Relaxed structures: BiTeI on GaS

In the stack, the two sheets are strained by up to about 3% to share a cell.

The stack (Bi9Ga26I9S26Te9), relaxed in r2SCAN+rVV10:
79
Lattice="12.9776 0 0 -6.4888 11.239 0 0 0 25.9969" pbc="T T F"
S 7.488 0.288 7.009
S 3.994 1.154 7.013
S 0.499 2.017 7.01
S 9.981 2.882 7.012
S 6.489 3.746 7.008
S 2.995 4.61 7.009
S -0.497 5.476 7.011
S 8.984 6.341 7.009
S 5.491 7.203 7.013
S 1.995 8.07 7.011
S -1.498 8.932 7.011
S -4.991 9.798 7.01
S 4.493 10.662 7.01
Ga 0 0 8.075
Ga 9.484 0.863 8.076
Ga 5.991 1.73 8.08
Ga 2.494 2.593 8.077
Ga -0.998 3.46 8.075
Ga 8.484 4.323 8.079
Ga 4.992 5.186 8.08
Ga 1.499 6.051 8.077
Ga -1.998 6.915 8.077
Ga 7.488 7.782 8.077
Ga 3.991 8.645 8.075
Ga 0.499 9.512 8.077
Ga -2.994 10.373 8.076
Ga 9.482 0.866 10.512
Ga 5.989 1.731 10.523
Ga 2.498 2.594 10.515
Ga -0.996 3.462 10.513
Ga 8.484 4.324 10.522
Ga 4.992 5.186 10.524
Ga 1.5 6.052 10.519
Ga -1.997 6.915 10.52
Ga 7.487 7.778 10.517
Ga 3.989 8.644 10.514
Ga 0.497 9.512 10.52
Ga -2.993 10.372 10.517
Ga -6.488 11.237 10.507
S 7.492 0.292 11.587
S 3.991 1.148 11.588
S 0.5 2.009 11.567
S 9.99 2.883 11.577
S 6.491 3.747 11.595
S 2.992 4.605 11.592
S -0.493 5.473 11.588
S 8.984 6.343 11.592
S 5.486 7.208 11.586
S 1.994 8.075 11.589
S -1.499 8.931 11.593
S -5 9.797 11.575
S 4.493 10.669 11.565
I 0.306 2.676 15.205
I 4.637 2.671 15.188
I 8.952 2.665 15.198
I -1.856 6.417 15.188
I 2.473 6.412 15.189
I 6.803 6.411 15.189
I -4.006 10.165 15.198
I 0.309 10.155 15.19
I 4.639 10.152 15.207
Bi 0.31 0.169 17.292
Bi 4.633 0.169 17.287
Bi 8.959 0.171 17.29
Bi -1.85 3.917 17.289
Bi 2.474 3.918 17.288
Bi 6.799 3.915 17.286
Bi -4.014 7.66 17.286
Bi 0.31 7.665 17.285
Bi 4.636 7.664 17.288
Te 2.474 1.418 19.013
Te 6.801 1.419 19.013
Te 11.125 1.419 19.013
Te 0.309 5.164 19.013
Te 4.635 5.164 19.014
Te 8.961 5.167 19.014
Te -1.852 8.912 19.013
Te 2.473 8.911 19.013
Te 6.798 8.912 19.013
